Relaxed point defects in InAl3As4 (P-43m)

Each is one defect in a periodic cell, named by the atoms that it adds and removes. Nearby atoms may have rearranged, and its site needn't be the most stable one. Unless it was free, the lattice is the bulk crystal's, which may come from another functional.

Ni in place of one Al atom (Al17As24In6Ni, charge -2, atomic moments summing to 0.9 μB), loosely relaxed in r2SCAN:
48
Lattice="-5.7798 -5.7798 5.7798 -5.7798 5.7798 5.7798 -5.7798 0 -11.5596" pbc="T T T"
As -7.271 -1.467 -10.04
Al -8.638 0.061 -8.616
As -10.021 -1.501 -7.272
As -7.241 1.62 -7.336
As -10.06 4.27 -7.269
Al -8.664 -2.951 -5.766
In -5.843 0.058 -5.823
Al -8.672 2.83 -5.784
In -11.49 -5.723 -5.736
In -11.597 -0.079 -5.727
As -7.277 -1.505 -4.285
As -10.069 1.472 -4.255
As -10.096 -4.163 -4.217
As -13.025 -1.616 -4.221
Ni -11.558 -2.888 -2.887
Al -5.785 -2.881 -2.892
Al -14.407 -0.064 -2.921
Al -2.889 0.017 -2.886
Al -11.558 2.881 -2.886
Al -5.804 2.898 -2.911
Al -8.709 -0.065 -2.849
As -7.284 -4.26 -1.491
As -10.091 -1.62 -1.55
As -4.27 -1.5 -1.495
As -13.045 1.472 -1.515
As -7.301 1.503 -1.509
As -10.063 4.31 -1.512
Al -8.681 -2.844 0.005
In -11.512 -0.077 -0.047
In -5.786 0.014 0.01
Al -8.686 2.909 -0.013
As -10.058 -4.273 1.503
As -13.093 -1.497 1.497
As -7.27 -1.498 1.535
As -10.065 1.508 1.494
As -4.272 1.518 1.499
As -7.285 4.281 1.505
Al -14.478 0.061 2.843
Al -5.756 -2.882 2.918
Al -8.668 0.029 2.895
Al -5.774 2.893 2.901
As -7.281 -4.273 4.286
As -10.065 -1.5 4.253
As -7.273 1.507 4.3
Al -8.655 -2.843 5.786
In -11.549 0.014 5.775
Al -8.651 2.909 5.806
As -10.036 1.502 7.299

Ni in place of one Al atom (Al17As24In6Ni, atomic moments summing to 2.1 μB), relaxed in r2SCAN:
48
Lattice="-5.7798 -5.7798 5.7798 -5.7798 5.7798 5.7798 -5.7798 0 -11.5596" pbc="T T T"
Al -8.663 0.018 -8.668
As -7.248 1.566 -7.342
As -10.066 4.287 -7.267
Al -8.684 -2.887 -5.766
In -11.568 -0.033 -5.753
In -5.777 0.025 -5.814
Al -8.66 2.892 -5.791
In -11.562 -5.754 -5.749
As -7.276 -1.49 -4.293
As -10.056 1.505 -4.284
As -10.103 -4.21 -4.211
As -13.025 -1.567 -4.205
Ni -11.564 -2.891 -2.884
Al -14.438 -0.012 -2.876
Al -8.682 -0.01 -2.905
Al -2.89 0.005 -2.89
Al -11.563 2.891 -2.89
Al -5.784 2.888 -2.889
As -10.093 -1.568 -1.574
As -7.272 -4.276 -1.508
As -4.273 -1.508 -1.512
As -13.07 1.508 -1.495
As -7.296 1.496 -1.51
As -10.048 4.275 -1.511
Al -8.678 -2.895 -0.019
In -11.553 -0.031 -0.033
In -5.785 -0.007 -0.006
Al -8.667 2.888 -0.002
As -10.055 -4.27 1.5
As -13.069 -1.497 1.505
As -7.295 -1.509 1.497
As -1.513 -1.501 1.511
As -10.054 1.488 1.488
As -4.291 1.505 1.509
As -7.286 4.274 1.51
Al -5.781 -2.893 2.887
Al -14.461 0.02 2.888
Al -8.671 -0.002 2.889
Al -11.558 2.888 2.871
Al -5.788 2.888 2.909
As -7.287 -4.269 4.281
As -10.045 -1.512 4.28
As -4.274 -1.502 4.275
As -7.29 1.489 4.294
Al -8.663 -2.894 5.801
In -11.553 -0.007 5.781
Al -8.674 2.889 5.783
As -10.045 1.495 7.291

Ni in place of one Al atom (Al17As24In6Ni, charge +2, atomic moments summing to 0.7 μB), relaxed in r2SCAN:
48
Lattice="-5.7798 -5.7798 5.7798 -5.7798 5.7798 5.7798 -5.7798 0 -11.5596" pbc="T T T"
As -7.307 -1.489 -10.023
As -7.31 1.651 -7.4
As -10.057 -1.506 -7.271
As -10.112 4.328 -7.218
In -5.716 0.089 -5.876
Al -8.626 -2.849 -5.791
Al -8.714 2.933 -5.766
In -11.624 -5.692 -5.691
In -11.567 -0.082 -5.715
As -7.231 -1.449 -4.344
As -10.076 1.492 -4.284
As -10.04 -4.127 -4.148
As -13.08 -1.64 -4.118
Al -8.638 0.007 -2.963
Ni -11.564 -2.912 -2.889
Al -2.89 -0.005 -2.89
Al -11.562 2.901 -2.89
Al -5.782 2.882 -2.888
Al -14.484 0.006 -2.819
As -10.042 -1.647 -1.66
As -7.217 -4.269 -1.521
As -4.262 -1.52 -1.52
As -13.05 1.497 -1.496
As -7.301 1.491 -1.524
As -10.033 4.287 -1.536
In -11.554 -0.081 -0.073
Al -8.619 -2.941 -0.014
In -5.792 -0.023 -0.028
Al -8.661 2.888 -0.01
As -10.043 -4.252 1.498
As -13.064 -1.502 1.493
As -7.291 -1.511 1.489
As -10.034 1.449 1.451
As -4.345 1.511 1.523
As -7.295 4.263 1.52
Al -11.524 2.891 2.826
Al -5.784 -2.896 2.885
Al -14.401 0.019 2.919
Al -8.671 -0.026 2.889
Al -2.938 0.02 2.861
Al -5.823 2.891 2.953
As -7.302 -4.247 4.285
As -10.052 -1.516 4.285
As -7.309 1.449 4.331
Al -8.724 -2.935 5.798
In -11.543 -0.022 5.805
Al -8.679 2.887 5.794
As -10.042 1.494 7.306

Cr in place of one Al atom (Al17As24CrIn6, charge +3, atomic moments summing to 2 μB), loosely relaxed in r2SCAN:
48
Lattice="-5.7798 -5.7798 5.7798 -5.7798 5.7798 5.7798 -5.7798 0 -11.5596" pbc="T T T"
As -7.293 1.569 -7.337
Al -8.653 -2.861 -5.798
In -11.544 -0.024 -5.768
In -5.723 0.003 -5.788
Al -8.691 2.917 -5.761
As -7.266 -1.476 -4.293
As -10.057 1.513 -4.272
As -13.065 4.271 -4.267
As -10.055 -4.204 -4.211
As -13.061 -1.542 -4.217
Cr -11.566 -2.887 -2.885
Al -14.47 0.004 -2.86
Al -8.654 0.003 -2.919
Al -2.886 -0.009 -2.891
Al -11.562 2.894 -2.89
Al -5.78 2.888 -2.873
As -10.064 -1.543 -1.559
As -7.273 -4.262 -1.511
As -4.25 -1.512 -1.507
As -13.071 1.519 -1.506
As -7.294 1.506 -1.508
As -10.052 4.266 -1.514
Al -8.654 -2.903 -0.005
In -11.579 -0.023 -0.018
In -5.785 -0.026 -0.021
In -0.05 0.004 0.002
Al -8.677 2.88 -0.006
As -10.05 -4.246 1.51
As -13.064 -1.496 1.509
As -7.289 -1.504 1.492
As -10.04 1.483 1.49
As -4.286 1.515 1.517
As -7.303 4.27 1.503
Al -5.784 -2.889 2.871
Al -14.437 -0.024 2.923
Al -8.675 -0.04 2.889
Al -2.902 -0.028 2.859
Al -11.533 2.88 2.876
Al -5.813 2.876 2.903
As -7.292 -4.242 4.269
As -10.052 -1.512 4.286
As -4.28 -1.497 4.274
As -7.31 1.481 4.29
Al -8.686 -2.904 5.783
In -11.552 -0.026 5.79
Al -8.663 2.881 5.792
As -10.05 1.507 7.288
As -10.079 -1.481 10.071

Cr in place of one Al atom (Al17As24CrIn6, charge +1, atomic moments summing to 2.1 μB), relaxed in r2SCAN:
48
Lattice="-5.7798 -5.7798 5.7798 -5.7798 5.7798 5.7798 -5.7798 0 -11.5596" pbc="T T T"
As -7.291 1.537 -7.31
Al -8.656 -2.859 -5.791
In -11.552 -0.012 -5.773
In -5.741 0.014 -5.8
Al -8.689 2.919 -5.766
As -7.267 -1.485 -4.297
As -10.06 1.504 -4.278
As -10.061 -4.235 -4.237
As -13.073 -1.534 -4.234
Cr -11.566 -2.884 -2.881
Al -14.473 0.017 -2.855
Al -8.647 0.019 -2.925
Al -2.89 -0.005 -2.891
Al -11.563 2.896 -2.89
Al -5.779 2.886 -2.885
As -7.257 -4.277 -1.507
As -10.046 -1.537 -1.544
As -4.268 -1.515 -1.513
As -13.066 1.51 -1.499
As -7.287 1.502 -1.507
As -10.044 4.268 -1.514
Al -8.643 -2.919 0.004
In -11.569 -0.011 -0.012
In -5.784 -0.018 -0.016
In -0.038 0.017 0.017
Al -8.664 2.885 0.001
As -10.048 -4.267 1.506
As -13.064 -1.501 1.507
As -7.288 -1.506 1.5
As -1.517 -1.507 1.512
As -10.045 1.485 1.489
As -4.306 1.503 1.505
As -7.289 4.268 1.511
Al -5.785 -2.896 2.883
Al -14.433 0.002 2.916
Al -8.67 -0.012 2.889
Al -2.912 0 2.864
Al -11.547 2.887 2.869
Al -5.797 2.887 2.91
As -7.294 -4.267 4.274
As -10.05 -1.509 4.277
As -4.28 -1.505 4.274
As -7.298 1.485 4.292
As -4.296 4.293 4.297
Al -8.696 -2.918 5.777
In -11.554 -0.018 5.788
Al -8.677 2.884 5.781
As -10.055 1.5 7.286

Cr in place of one Al atom (Al17As24CrIn6, charge -1, atomic moments summing to 3.2 μB), relaxed in r2SCAN:
48
Lattice="-5.7798 -5.7798 5.7798 -5.7798 5.7798 5.7798 -5.7798 0 -11.5596" pbc="T T T"
As -7.282 -1.467 -10.034
Al -8.683 0.042 -8.641
As -10.032 -1.51 -7.273
As -7.358 1.562 -7.245
Al -8.607 -2.919 -5.817
In -5.806 0.051 -5.814
In -11.533 -5.73 -5.75
Al -8.736 2.861 -5.74
As -9.987 -4.217 -4.311
As -7.255 -1.506 -4.294
As -10.09 1.459 -4.24
Cr -11.565 -2.883 -2.89
Al -8.666 -0.043 -2.872
Al -2.892 -0.004 -2.889
Al -11.561 2.888 -2.89
Al -5.803 2.889 -2.921
As -7.265 -4.269 -1.491
As -9.972 -1.568 -1.462
As -4.269 -1.51 -1.497
As -13.032 1.463 -1.539
As -7.292 1.507 -1.516
As -10.058 4.311 -1.526
In -11.525 -0.063 -0.035
In -5.794 -0.002 -0.004
Al -8.684 2.905 -0.023
Al -8.617 -2.881 0.051
As -10.047 -4.277 1.507
As -13.087 -1.508 1.49
As -10.057 1.504 1.483
As -4.299 1.512 1.493
As -7.291 4.273 1.497
As -7.255 -1.494 1.552
Al -5.763 -2.89 2.922
Al -14.438 0.041 2.86
Al -8.673 0.021 2.891
Al -11.55 2.889 2.884
Al -5.795 2.889 2.898
As -10.087 -1.499 4.229
As -7.296 -4.278 4.274
As -7.287 1.503 4.299
As -4.305 4.273 4.292
Al -8.723 -2.882 5.732
In -5.814 -0.064 5.808
In -11.546 -0.002 5.781
Al -8.658 2.905 5.807
As -7.37 -1.562 7.24
As -10.052 1.507 7.299
Al -8.676 -0.041 8.651

Cr in place of one Al atom (Al17As24CrIn6, charge -3, atomic moments summing to 3.5 μB), relaxed in r2SCAN:
48
Lattice="-5.7798 -5.7798 5.7798 -5.7798 5.7798 5.7798 -5.7798 0 -11.5596" pbc="T T T"
As -7.288 -1.486 -10.04
Al -8.701 -0.009 -8.62
As -7.348 1.484 -7.282
As -10.065 -1.544 -7.246
Al -8.652 -2.962 -5.759
In -5.823 0.022 -5.815
Al -8.692 2.819 -5.796
In -11.509 -5.755 -5.748
As -10.005 -4.286 -4.265
As -7.275 -1.512 -4.268
As -10.073 1.487 -4.252
Cr -11.575 -2.876 -2.884
Al -5.791 -2.886 -2.884
Al -8.647 0.009 -2.854
Al -2.893 -0.004 -2.889
Al -11.565 2.869 -2.89
As -7.277 -4.291 -1.496
As -9.973 -1.498 -1.502
As -4.274 -1.502 -1.503
As -13.053 1.488 -1.522
As -7.257 1.543 -1.505
As -10.051 4.29 -1.523
Al -8.653 -2.846 -0.001
In -11.509 -0.038 -0.045
In -5.795 -0.017 0.003
Al -8.683 2.916 -0.015
As -10.042 -4.283 1.482
As -13.055 -1.536 1.459
As -7.276 -1.496 1.549
As -10.061 1.523 1.503
As -4.283 1.493 1.499
As -7.292 4.281 1.505
Al -11.553 -2.878 2.844
Al -14.42 -0.008 2.838
Al -5.795 -2.883 2.936
Al -8.672 0.02 2.891
Al -5.775 2.895 2.886
As -10.069 -1.5 4.233
As -7.302 -4.286 4.3
As -7.284 1.526 4.277
As -4.282 4.266 4.265
Al -8.685 -2.847 5.783
In -11.545 -0.02 5.778
In -5.823 -0.032 5.813
Al -8.659 2.915 5.797
As -7.362 -1.489 7.271
As -10.085 1.542 7.286
Al -8.69 0.01 8.631

Cr in place of one Al atom (Al17As24CrIn6, charge -2, atomic moments summing to 3.7 μB), relaxed in r2SCAN:
48
Lattice="-5.7798 -5.7798 5.7798 -5.7798 5.7798 5.7798 -5.7798 0 -11.5596" pbc="T T T"
As -7.288 -1.489 -10.045
Al -8.689 -0.014 -8.613
As -7.339 1.482 -7.28
As -10.069 -1.541 -7.249
Al -8.66 -2.949 -5.76
In -5.832 0.009 -5.811
Al -8.683 2.831 -5.797
As -10.007 -4.296 -4.275
As -7.282 -1.516 -4.262
As -10.07 1.491 -4.258
Cr -11.57 -2.885 -2.893
Al -5.793 -2.89 -2.88
Al -8.664 -0.001 -2.856
Al -2.891 0.009 -2.889
Al -11.563 2.879 -2.89
As -7.29 -4.283 -1.501
As -9.99 -1.498 -1.498
As -4.281 -1.497 -1.5
As -13.052 1.492 -1.519
As -7.263 1.537 -1.51
As -10.052 4.285 -1.515
Al -8.664 -2.852 0
In -17.285 0.009 0.026
In -11.517 -0.038 -0.042
In -5.79 0.011 0.009
Al -8.677 2.906 -0.008
As -10.047 -4.289 1.483
As -13.053 -1.537 1.469
As -7.278 -1.494 1.538
As -10.066 1.525 1.504
As -4.272 1.498 1.505
As -7.28 4.285 1.501
Al -14.434 -0.014 2.835
Al -11.547 -2.885 2.852
Al -5.799 -2.887 2.928
Al -8.671 0.036 2.89
Al -5.773 2.89 2.882
As -10.063 -1.496 4.241
As -7.296 -4.288 4.301
As -7.278 1.526 4.276
As -4.276 4.262 4.259
Al -8.679 -2.851 5.782
In -11.549 0.009 5.769
In -5.82 -0.035 5.816
Al -8.664 2.907 5.791
As -7.353 -1.489 7.271
As -10.08 1.538 7.29
Al -8.678 0.003 8.635

Cr in place of one Al atom (Al17As24CrIn6, atomic moments summing to 2.7 μB), relaxed in r2SCAN:
48
Lattice="-5.7798 -5.7798 5.7798 -5.7798 5.7798 5.7798 -5.7798 0 -11.5596" pbc="T T T"
As -7.306 -1.486 -10.029
As -10.068 -1.525 -7.254
As -7.379 1.544 -7.302
In -5.763 0.059 -5.852
Al -8.611 -2.886 -5.793
Al -8.732 2.894 -5.763
In -11.575 -5.721 -5.713
In -11.587 -0.058 -5.722
As -9.968 -4.235 -4.251
As -7.234 -1.472 -4.317
As -10.077 1.488 -4.26
Cr -11.564 -2.921 -2.888
Al -8.626 0.01 -2.918
Al -2.89 0.002 -2.889
Al -11.562 2.896 -2.891
As -9.979 -1.545 -1.564
As -7.237 -4.28 -1.513
As -4.268 -1.512 -1.511
As -13.047 1.491 -1.518
As -7.275 1.519 -1.52
As -10.035 4.289 -1.532
In -11.533 -0.058 -0.063
Al -8.621 -2.901 -0.011
In -5.794 -0.011 -0.016
Al -8.67 2.895 -0.013
As -10.033 -4.267 1.483
As -13.052 -1.523 1.474
As -7.283 -1.503 1.512
As -10.048 1.479 1.469
As -4.326 1.5 1.514
As -7.292 4.271 1.51
Al -11.546 -2.893 2.867
Al -5.798 -2.893 2.911
Al -14.392 -0.003 2.877
Al -8.672 0.001 2.889
Al -2.95 -0.003 2.903
Al -11.536 2.89 2.857
Al -5.809 2.889 2.923
As -7.309 -4.265 4.298
As -10.058 -1.508 4.265
As -7.296 1.479 4.312
As -4.329 4.304 4.315
Al -8.719 -2.899 5.794
In -11.543 -0.012 5.791
Al -8.672 2.895 5.796
As -7.363 -1.539 7.344
As -10.068 1.519 7.301
Al -8.717 0.012 8.698

Cr in place of one Al atom (Al17As24CrIn6, charge +2, atomic moments summing to 1.5 μB), loosely relaxed in r2SCAN:
48
Lattice="-5.7798 -5.7798 5.7798 -5.7798 5.7798 5.7798 -5.7798 0 -11.5596" pbc="T T T"
As -7.284 1.56 -7.335
Al -8.65 -2.855 -5.806
In -11.543 -0.022 -5.764
In -5.72 -0.003 -5.794
Al -8.686 2.92 -5.762
As -7.263 -1.483 -4.301
As -10.054 1.506 -4.282
As -13.068 4.262 -4.268
As -10.058 -4.211 -4.226
As -13.065 -1.544 -4.224
Cr -11.561 -2.892 -2.889
Al -14.473 0.013 -2.863
Al -8.644 0.013 -2.927
Al -2.883 -0.015 -2.895
Al -11.558 2.885 -2.893
Al -5.779 2.885 -2.884
As -10.051 -1.545 -1.561
As -7.268 -4.271 -1.518
As -4.252 -1.522 -1.514
As -13.067 1.508 -1.504
As -7.28 1.496 -1.511
As -10.042 4.259 -1.522
Al -8.643 -2.911 -0.005
In -11.572 -0.021 -0.027
In -5.781 -0.028 -0.021
In -0.048 -0.003 0.002
Al -8.665 2.874 -0.01
As -10.045 -4.257 1.502
As -13.058 -1.501 1.503
As -7.283 -1.511 1.492
As -10.034 1.473 1.484
As -4.284 1.504 1.515
As -7.295 4.26 1.502
Al -5.78 -2.893 2.873
Al -14.431 -0.018 2.913
Al -8.671 -0.039 2.888
Al -2.903 -0.024 2.862
Al -11.536 2.878 2.864
Al -5.805 2.875 2.907
As -7.293 -4.253 4.269
As -10.054 -1.519 4.278
As -4.281 -1.505 4.271
As -7.306 1.472 4.288
As -4.293 4.292 4.292
Al -8.693 -2.91 5.779
In -11.555 -0.024 5.783
Al -8.67 2.871 5.787
As -10.059 1.494 7.283

Si in place of one As atom (Al18As23In6Si, charge +3), relaxed in r2SCAN:
48
Lattice="-5.7798 -5.7798 5.7798 -5.7798 5.7798 5.7798 -5.7798 0 -11.5596" pbc="T T T"
As -7.346 -1.527 -9.987
As -10.063 -1.573 -7.215
As -7.428 1.454 -7.196
In -5.661 0.136 -5.849
Al -8.79 2.869 -5.734
Al -8.553 -2.767 -5.643
As -7.1 -1.336 -4.335
As -10.13 1.489 -4.255
Si -9.498 -3.673 -3.437
Al -8.58 0.073 -2.993
Al -2.91 0.012 -2.911
Al -11.622 2.838 -2.872
Al -5.767 2.875 -2.906
Al -11.858 -2.893 -2.746
As -7.445 -4.158 -1.758
As -9.928 -1.608 -1.706
As -4.257 -1.529 -1.544
As -13.165 1.51 -1.489
As -7.262 1.511 -1.526
As -10.129 4.163 -1.443
In -11.637 -0.022 -0.089
In -5.749 -0.003 -0.05
Al -8.621 -2.842 0.027
Al -8.655 2.824 -0.004
As -13.072 -1.559 1.442
As -10.04 1.396 1.426
As -9.995 -4.205 1.485
As -7.227 -1.482 1.49
As -4.301 1.489 1.516
As -7.34 4.274 1.483
Al -11.482 2.928 2.744
Al -5.779 -2.887 2.898
Al -8.646 -0.021 2.871
Al -2.978 -0.032 2.926
Al -5.818 2.878 2.866
Al -14.399 -0.317 3.046
As -10.056 -1.509 4.23
As -7.336 -4.214 4.27
As -7.303 1.497 4.263
As -4.286 4.276 4.266
In -6.052 5.576 5.59
Al -8.734 -2.884 5.816
In -11.561 -0.088 5.767
In -5.799 -0.012 5.755
Al -8.683 2.873 5.758
As -10.122 1.52 7.235
As -7.325 -1.487 7.275
Al -8.744 0.023 8.644

Si in place of one As atom (Al36As47In12Si, charge -1), relaxed in r2SCAN:
96
Lattice="5.7798 11.5596 5.7798 5.7798 5.7798 -11.5596 -5.7798 11.5596 -5.7798" pbc="T T T"
Al -0.003 14.462 -14.451
As 1.512 15.826 -13.059
Al 2.906 8.67 -11.561
In 0.006 11.575 -11.559
Al 2.888 14.447 -11.559
Al -2.888 14.451 -11.551
In 0.002 17.354 -11.586
Al 2.893 20.235 -11.571
As -1.492 15.845 -10.064
As 4.281 15.837 -10.061
As 1.512 18.85 -10.056
As 4.28 21.619 -10.058
As 4.271 10.06 -10.045
As 1.516 13.072 -10.046
Al 2.904 5.769 -8.669
Al 5.807 8.64 -8.697
Al 0.009 8.672 -8.669
Al -2.888 11.549 -8.657
Al 2.886 11.552 -8.671
Al 0.002 14.449 -8.675
Al 5.781 14.449 -8.67
Al 2.891 17.335 -8.674
Al 0.003 20.23 -8.672
Al 5.787 20.235 -8.671
Al 2.893 23.117 -8.668
As 4.256 7.305 -7.29
As 1.497 10.064 -7.272
As 7.271 10.066 -7.273
As -1.509 13.085 -7.304
As 4.265 13.072 -7.291
As 1.504 15.838 -7.285
As 7.285 15.832 -7.282
As 4.272 18.853 -7.295
As 1.504 21.618 -7.28
As 7.286 21.618 -7.28
As 4.269 24.632 -7.289
In 0.002 5.795 -5.776
Al -2.89 8.682 -5.783
Al 2.884 8.669 -5.777
In -0.026 11.574 -5.779
In 5.784 11.574 -5.775
Al -2.918 14.42 -5.752
Al 2.888 14.45 -5.777
Al 8.679 14.457 -5.768
In 0.005 17.354 -5.777
In 5.787 17.352 -5.781
Al 2.897 20.234 -5.776
In -5.709 11.637 -5.712
As 1.513 7.292 -4.264
As -1.499 10.047 -4.269
As 4.275 10.058 -4.277
Si -4.254 13.085 -4.254
As 1.503 13.07 -4.268
As 7.29 13.074 -4.264
As -1.492 15.846 -4.29
As 4.281 15.839 -4.278
As 10.065 15.844 -4.292
As 7.296 18.847 -4.27
As 1.516 18.854 -4.271
As 4.285 21.619 -4.279
Al -0.001 2.89 -2.875
Al -2.888 5.779 -2.89
Al 2.889 5.772 -2.895
Al 0 8.668 -2.892
Al -2.923 11.575 -2.923
Al 2.886 11.555 -2.889
Al -0.012 14.456 -2.887
Al 5.784 14.454 -2.884
Al -2.885 17.321 -2.886
Al 2.892 17.337 -2.888
Al 0.011 20.237 -2.882
As 1.515 4.28 -1.51
As -1.505 7.287 -1.506
As 4.269 7.292 -1.515
As 1.5 10.056 -1.499
As -1.51 13.063 -1.511
As 4.266 13.074 -1.509
As 1.503 15.839 -1.501
As 7.282 15.839 -1.496
As -1.515 18.855 -1.516
As 4.271 18.852 -1.512
As 1.49 21.622 -1.497
In 0.002 5.767 0.002
Al 2.889 8.669 0.002
In -0.001 11.584 -0.002
In 5.78 11.572 0.005
Al 2.889 14.455 0.007
In -0.001 17.357 -0.002
As 1.511 7.282 1.511
As 4.278 10.053 1.503
As 1.517 13.065 1.516
As 7.291 13.067 1.515
As 4.282 15.839 1.504
As 1.51 18.851 1.509
Al 2.901 11.559 2.9
As 4.276 13.055 4.275

Si in place of one As atom (Al36As47In12Si, atomic moments summing to 0.5 μB), relaxed in r2SCAN:
96
Lattice="5.7798 11.5596 5.7798 5.7798 5.7798 -11.5596 -5.7798 11.5596 -5.7798" pbc="T T T"
As 1.504 15.805 -13.06
As 4.255 24.614 -13.082
Al 2.887 14.429 -11.565
In -0.007 17.334 -11.59
Al 2.878 20.208 -11.585
In 5.768 5.837 -11.53
As 4.244 10.052 -10.073
As 1.506 13.059 -10.057
As -1.507 15.826 -10.079
As 4.277 15.823 -10.07
As 1.501 18.831 -10.069
As 4.265 21.601 -10.079
Al 5.716 8.602 -8.725
Al 2.868 11.541 -8.679
Al 0 14.448 -8.692
Al 5.773 14.435 -8.683
Al 2.885 17.321 -8.687
Al 8.659 17.321 -8.679
Al 5.766 20.219 -8.686
Al 2.881 23.095 -8.683
Al 5.775 25.998 -8.671
As 4.225 7.271 -7.289
As 1.484 10.044 -7.288
As 7.26 10.008 -7.33
As -1.502 13.068 -7.329
As 4.257 13.056 -7.307
As 1.498 15.83 -7.293
As 7.273 15.825 -7.29
As 4.255 18.84 -7.305
As 10.035 18.847 -7.301
As 1.489 21.604 -7.294
As 7.259 21.609 -7.295
As 4.252 24.617 -7.305
Al 2.866 8.66 -5.784
In 5.769 11.543 -5.811
In -0.029 11.561 -5.792
Al -2.917 14.41 -5.811
Al 2.878 14.437 -5.79
Al 8.661 14.441 -5.79
In -0.008 17.345 -5.787
In 5.766 17.343 -5.793
Al 2.88 20.222 -5.792
Al 8.644 20.224 -5.794
In 5.769 23.128 -5.788
As 1.501 7.273 -4.278
As -1.493 10.025 -4.28
As 4.27 10.042 -4.293
As 7.279 13.046 -4.289
As 1.498 13.052 -4.284
As -1.51 15.82 -4.304
As 4.267 15.825 -4.294
As 10.054 15.833 -4.28
As 1.505 18.846 -4.27
As 7.275 18.834 -4.279
As 4.269 21.604 -4.293
Si -4.219 13.079 -4.247
Al 2.885 5.761 -2.911
Al -0.001 8.647 -2.895
Al 5.775 8.655 -2.906
Al -2.91 11.528 -2.914
Al 2.879 11.538 -2.903
Al -0.016 14.435 -2.906
Al 5.762 14.431 -2.905
Al -2.902 17.307 -2.911
Al 2.88 17.319 -2.898
Al 8.642 17.313 -2.89
Al -0.012 20.232 -2.885
Al 5.768 20.219 -2.9
Al 2.89 23.107 -2.901
As 1.502 4.273 -1.531
As -1.519 7.27 -1.52
As 4.262 7.278 -1.528
As 1.498 10.038 -1.509
As -1.512 13.048 -1.521
As 4.254 13.054 -1.525
As 1.489 15.821 -1.514
As 7.257 15.812 -1.511
As 4.256 18.838 -1.522
As 1.5 21.633 -1.483
In -0.009 5.759 -0.016
Al 2.886 8.654 -0.009
In -0.002 11.56 -0.013
In 5.772 11.562 -0.012
Al 2.878 14.437 -0.012
Al 8.657 14.436 -0.008
In -0.009 17.336 -0.012
In 5.766 17.339 -0.007
Al 2.887 20.221 0.002
As 1.5 7.271 1.496
As 4.272 10.049 1.494
As 1.504 13.057 1.505
As 7.279 13.054 1.502
As 4.264 15.824 1.489
As 1.499 18.834 1.5
Al 5.773 14.446 2.878
Al 2.877 17.319 2.879

Pd in place of one Al atom (Al17As24In6Pd, charge -1, atomic moments summing to 1.3 μB), relaxed in r2SCAN:
48
Lattice="-5.7798 -5.7798 5.7798 -5.7798 5.7798 5.7798 -5.7798 0 -11.5596" pbc="T T T"
As -7.299 -1.482 -10.03
As -7.383 1.533 -7.299
As -10.069 -1.53 -7.247
In -5.795 0.06 -5.856
Al -8.62 -2.909 -5.778
Al -8.722 2.871 -5.778
In -11.544 -5.718 -5.706
In -11.599 -0.068 -5.71
As -9.961 -4.246 -4.254
As -7.243 -1.479 -4.303
As -10.078 1.486 -4.258
Pd -11.565 -2.939 -2.892
Al -8.642 0 -2.897
Al -2.89 0.009 -2.889
Al -11.562 2.889 -2.89
As -9.982 -1.549 -1.562
As -7.25 -4.28 -1.51
As -4.272 -1.506 -1.509
As -13.046 1.488 -1.521
As -7.274 1.528 -1.519
As -10.041 4.295 -1.531
In -11.52 -0.069 -0.077
Al -8.638 -2.881 -0.016
In -5.797 -0.001 -0.009
Al -8.677 2.903 -0.014
As -10.037 -4.274 1.478
As -13.051 -1.528 1.466
As -7.284 -1.5 1.521
As -10.057 1.49 1.474
As -4.313 1.5 1.512
As -7.289 4.276 1.508
Al -11.546 -2.89 2.857
Al -5.799 -2.889 2.921
Al -14.399 -0.003 2.857
Al -8.672 0.016 2.891
Al -2.942 -0.002 2.923
Al -11.548 2.891 2.866
Al -5.798 2.892 2.915
As -7.304 -4.272 4.303
As -10.058 -1.505 4.258
As -7.287 1.492 4.307
As -4.32 4.298 4.303
Al -8.703 -2.88 5.799
In -11.542 -0.002 5.785
Al -8.667 2.903 5.797
As -7.36 -1.541 7.339
As -10.07 1.528 7.301
Al -8.702 0.001 8.677

Pd in place of one Al atom (Al17As24In6Pd, charge +1), relaxed in r2SCAN:
48
Lattice="-5.7798 -5.7798 5.7798 -5.7798 5.7798 5.7798 -5.7798 0 -11.5596" pbc="T T T"
As -7.313 -1.473 -10.015
As -7.44 1.595 -7.323
As -10.071 -1.521 -7.248
In -5.734 0.118 -5.906
Al -8.568 -2.847 -5.814
In -11.607 -5.66 -5.66
In -11.593 -0.102 -5.685
Al -8.773 2.932 -5.743
As -7.196 -1.439 -4.352
As -10.097 1.484 -4.263
As -9.904 -4.187 -4.231
As -13.172 -1.588 -4.153
Al -8.608 0.018 -2.971
Pd -11.561 -2.974 -2.891
Al -2.89 -0.002 -2.889
Al -11.564 2.908 -2.888
Al -14.517 0.018 -2.812
As -9.951 -1.595 -1.625
As -7.191 -4.28 -1.515
As -4.262 -1.517 -1.516
As -13.031 1.485 -1.514
As -7.29 1.51 -1.533
As -10.027 4.304 -1.546
In -11.528 -0.102 -0.101
Al -8.592 -2.941 -0.018
In -5.806 -0.021 -0.032
Al -8.669 2.897 -0.021
As -10.038 1.451 1.442
As -10.028 -4.258 1.48
As -13.051 -1.517 1.468
As -7.289 -1.51 1.5
As -4.368 1.498 1.518
As -7.296 4.266 1.515
Al -11.512 2.89 2.829
Al -11.547 -2.899 2.87
Al -5.8 -2.896 2.907
Al -14.35 0.004 2.905
Al -8.672 -0.014 2.89
Al -2.987 0.004 2.877
Al -5.831 2.89 2.95
As -7.317 -4.251 4.302
As -10.054 -1.516 4.274
As -7.305 1.452 4.339
As -4.368 4.338 4.353
Al -8.751 -2.935 5.803
In -11.529 -0.022 5.808
Al -8.673 2.896 5.804
As -10.054 1.513 7.315
